Relaxed structures: P4/mmm CoPt(101) on Pm-3m LaZn(111)

2 cells of CoPt(101) on 1 of LaZn(111), with [11-1] along [10-1]; the film is strained by +0.1% and −1.1% in the plane and +0.6% along its normal. The learned potential PET-MAD placed the film on the substrate, for up to three pairs of terminations. DFT then relaxed up to 6 Å on each side of the interface, with the rest of the substrate held and the rest of the film rigid, and the same atoms of each slab alone.

The interface (12 Co, 6 La, 12 Pt and 6 Zn atoms), relaxed in r2SCAN+rVV10:
36
Lattice="5.2841 0 0 -2.642 4.5761 0 0 0 38.4" pbc="T T F"
La 2.635 4.564 7.088
Zn -0.006 3.041 7.981
La 2.64 1.522 9.097
Zn 2.639 4.576 10.122
La -0.007 3.049 11.226
Zn 2.642 1.525 12.274
La 0 0 13.353
Zn 0.01 3.051 14.493
La 2.644 1.531 15.36
Zn 5.252 0.036 16.706
La 0.031 3.057 18.01
Zn 2.728 1.5 18.36
Pt 1.207 0.824 20.271
Pt 2.537 3.143 20.273
Co 3.875 0.82 20.472
Co -0.161 3.134 20.652
Co 2.541 1.602 22.478
Pt -0.087 1.571 22.634
Co -1.453 3.896 22.582
Pt 1.23 3.872 22.628
Pt 2.458 0.09 24.746
Pt 3.778 2.372 24.747
Co 5.093 0.093 24.817
Co 1.129 2.388 24.799
Pt 1.146 0.846 26.934
Co 3.788 0.846 26.934
Co -0.175 3.134 26.934
Pt 2.467 3.134 26.934
Pt -0.207 1.627 29.115
Co 2.435 1.627 29.115
Co -1.528 3.915 29.115
Pt 1.114 3.915 29.115
Pt 2.403 0.12 31.296
Co 5.045 0.12 31.296
Co 1.082 2.408 31.296
Pt 3.724 2.408 31.296

The strained slab of P4/mmm CoPt(101) alone (12 Co and 12 Pt atoms), relaxed in r2SCAN+rVV10:
24
Lattice="5.2841 0 0 -2.642 4.5761 0 0 0 24" pbc="T T F"
Pt 1.245 0.811 6.565
Co 3.839 0.847 6.646
Co -0.124 3.135 6.646
Pt 2.566 3.099 6.565
Co 2.477 1.613 8.723
Co -1.486 3.902 8.723
Pt -0.15 1.604 8.763
Pt 1.171 3.892 8.763
Pt 2.468 0.101 10.917
Co 5.106 0.101 10.923
Co 1.143 2.389 10.923
Pt 3.789 2.389 10.917
Pt 1.123 0.879 13.09
Co 3.765 0.879 13.09
Co -0.198 3.167 13.09
Pt 2.444 3.167 13.09
Pt -0.23 1.66 15.271
Co 2.412 1.66 15.271
Co -1.551 3.948 15.271
Pt 1.091 3.948 15.271
Pt 2.38 0.153 17.452
Co 5.022 0.153 17.452
Co 1.059 2.441 17.452
Pt 3.701 2.441 17.452

The interface (12 Co, 6 La, 12 Pt and 6 Zn atoms), relaxed in r2SCAN+rVV10:
36
Lattice="5.2841 0 0 -2.642 4.5761 0 0 0 38.4" pbc="T T F"
Zn -0.006 3.044 7.341
La 2.636 1.517 7.894
Zn 2.635 4.568 8.937
La -0.006 3.049 10.243
Zn 2.642 1.527 11.157
La 0 0 12.278
Zn 0 3.051 13.356
La 2.639 1.524 14.502
Zn 5.272 0.002 15.28
La -0.019 3.053 16.779
Zn 2.641 1.516 17.893
La -2.609 4.547 18.266
Pt -1.254 2.25 19.981
Pt 0.055 4.517 19.979
Co 1.359 2.253 20.149
Co 2.639 4.564 20.567
Co 0.107 2.972 22.251
Pt 1.468 0.675 22.425
Co 4.011 0.719 22.39
Pt 2.776 2.943 22.424
Pt 0.023 1.499 24.522
Pt 1.339 3.781 24.522
Co 2.662 1.497 24.598
Co -1.306 3.787 24.581
Pt -1.288 2.251 26.716
Co 1.354 2.251 26.716
Co -2.609 4.539 26.716
Pt 0.033 4.539 26.716
Pt 1.322 0.744 28.897
Co 3.964 0.744 28.897
Co 0.001 3.032 28.897
Pt 2.643 3.032 28.897
Pt -0.031 1.525 31.078
Co 2.611 1.525 31.078
Co -1.352 3.813 31.078
Pt 1.29 3.813 31.078
